Relaxed crystal structures

LiLa3Ga10 (Pmmm), relaxed in r2SCAN+rVV10:
{"group": "Pmmm", "cell": {"a": 4.337, "b": 4.444, "c": 15.012}, "sites": [["Li", "1a", 0, 0, 0], ["La", "1d", 0.5, 0, 0.5], ["La", "2q", 0, 0, 0.2501], ["Ga", "2r", 0, 0.5, 0.0848], ["Ga", "2r", 0, 0.5, 0.418], ["Ga", "2s", 0.5, 0, 0.0857], ["Ga", "2t", 0.5, 0.5, 0.1769], ["Ga", "2t", 0.5, 0.5, 0.3396]]}

Li3Ga2 (R-3m), relaxed in r2SCAN+rVV10:
{"group": "R-3m", "cell": {"a": 4.308, "c": 13.752}, "sites": [["Li", "3a", 0, 0, 0], ["Li", "6c", 0, 0, 0.4038], ["Ga", "6c", 0, 0, 0.1991]]}

LaGa6 (P4/nbm), relaxed in r2SCAN+rVV10:
{"group": "P4/nbm", "origin": 2, "cell": {"a": 6.047, "c": 7.668}, "sites": [["La", "2c", 0.75, 0.25, 0], ["Ga", "4g", 0.25, 0.25, 0.1609], ["Ga", "8m", 0.023, 0.977, 0.3429]]}

Li3LaGa2 (C2/m), relaxed in r2SCAN+rVV10:
{"group": "C2/m", "cell": {"a": 13.332, "b": 4.422, "c": 9.135, "beta": 119.02}, "sites": [["Li", "4i", 0.0581, 0, 0.4066], ["Li", "4i", 0.2559, 0, 0.4178], ["Li", "4i", 0.4168, 0, 0.318], ["La", "4i", 0.1184, 0, 0.9974], ["Ga", "4i", 0.2132, 0, 0.7389], ["Ga", "4i", 0.4092, 0, 0.7609]]}

LaGa (Cmcm), relaxed in r2SCAN+rVV10:
{"group": "Cmcm", "cell": {"a": 4.567, "b": 11.424, "c": 4.226}, "sites": [["La", "4c", 0, 0.1405, 0.25], ["Ga", "4c", 0, 0.433, 0.25]]}

Li2Ga (Cmcm), relaxed in r2SCAN+rVV10:
{"group": "Cmcm", "cell": {"a": 4.47, "b": 9.449, "c": 4.297}, "sites": [["Li", "4c", 0, 0.0871, 0.25], ["Li", "4c", 0, 0.7397, 0.25], ["Ga", "4c", 0, 0.4239, 0.25]]}

Li5Ga4 (P-3m1), relaxed in r2SCAN+rVV10:
{"group": "P-3m1", "cell": {"a": 4.313, "c": 8.173}, "sites": [["Li", "1a", 0, 0, 0], ["Li", "2d", "1/3", "2/3", 0.1191], ["Li", "2d", "1/3", "2/3", 0.4467], ["Ga", "2c", 0, 0, 0.3328], ["Ga", "2d", "1/3", "2/3", 0.7769]]}

LiGa (Fd-3m), relaxed in r2SCAN+rVV10:
{"group": "Fd-3m", "origin": 1, "cell": {"a": 6.149}, "sites": [["Ga", "8a", 0, 0, 0], ["Li", "8b", 0.5, 0.5, 0.5]]}

Li3Ga14 (R3m), relaxed in r2SCAN+rVV10:
{"group": "R3m", "cell": {"a": 8.291, "c": 16.728}, "sites": [["Li", "9b", 0.1355, 0.8645, 0], ["Ga", "3a", 0, 0, 0.1731], ["Ga", "3a", 0, 0, 0.3263], ["Ga", "9b", 0.1048, 0.8952, 0.6325], ["Ga", "9b", 0.1609, 0.8391, 0.3875], ["Ga", "9b", 0.173, 0.827, 0.781], ["Ga", "9b", 0.2265, 0.7735, 0.5314]]}

Li3Ga7 (R-3m), relaxed in r2SCAN+rVV10:
{"group": "R-3m", "cell": {"a": 8.412, "c": 16.949}, "sites": [["Li", "18h", 0.134, 0.866, 0.2453], ["Ga", "6c", 0, 0, 0.4227], ["Ga", "18h", 0.1061, 0.8939, 0.8854], ["Ga", "18h", 0.1597, 0.8403, 0.6354]]}

Li3ZnGa6 (R-3m), relaxed in r2SCAN+rVV10:
{"group": "R-3m", "cell": {"a": 8.45, "c": 16.594}, "sites": [["Li", "18h", 0.1433, 0.8567, 0.2422], ["Zn", "6c", 0, 0, 0.4209], ["Ga", "18h", 0.1045, 0.8955, 0.8855], ["Ga", "18h", 0.1588, 0.8412, 0.6356]]}

Li2Ga7 (C2/m), relaxed in r2SCAN+rVV10:
{"group": "C2/m", "cell": {"a": 12.101, "b": 8.341, "c": 7.371, "beta": 115.7}, "sites": [["Li", "8j", 0.1761, 0.2063, 0.1172], ["Ga", "4i", 0.0095, 0, 0.1776], ["Ga", "4i", 0.2019, 0, 0.8104], ["Ga", "4i", 0.4227, 0, 0.0801], ["Ga", "8j", 0.052, 0.2669, 0.695], ["Ga", "8j", 0.1696, 0.1581, 0.492]]}
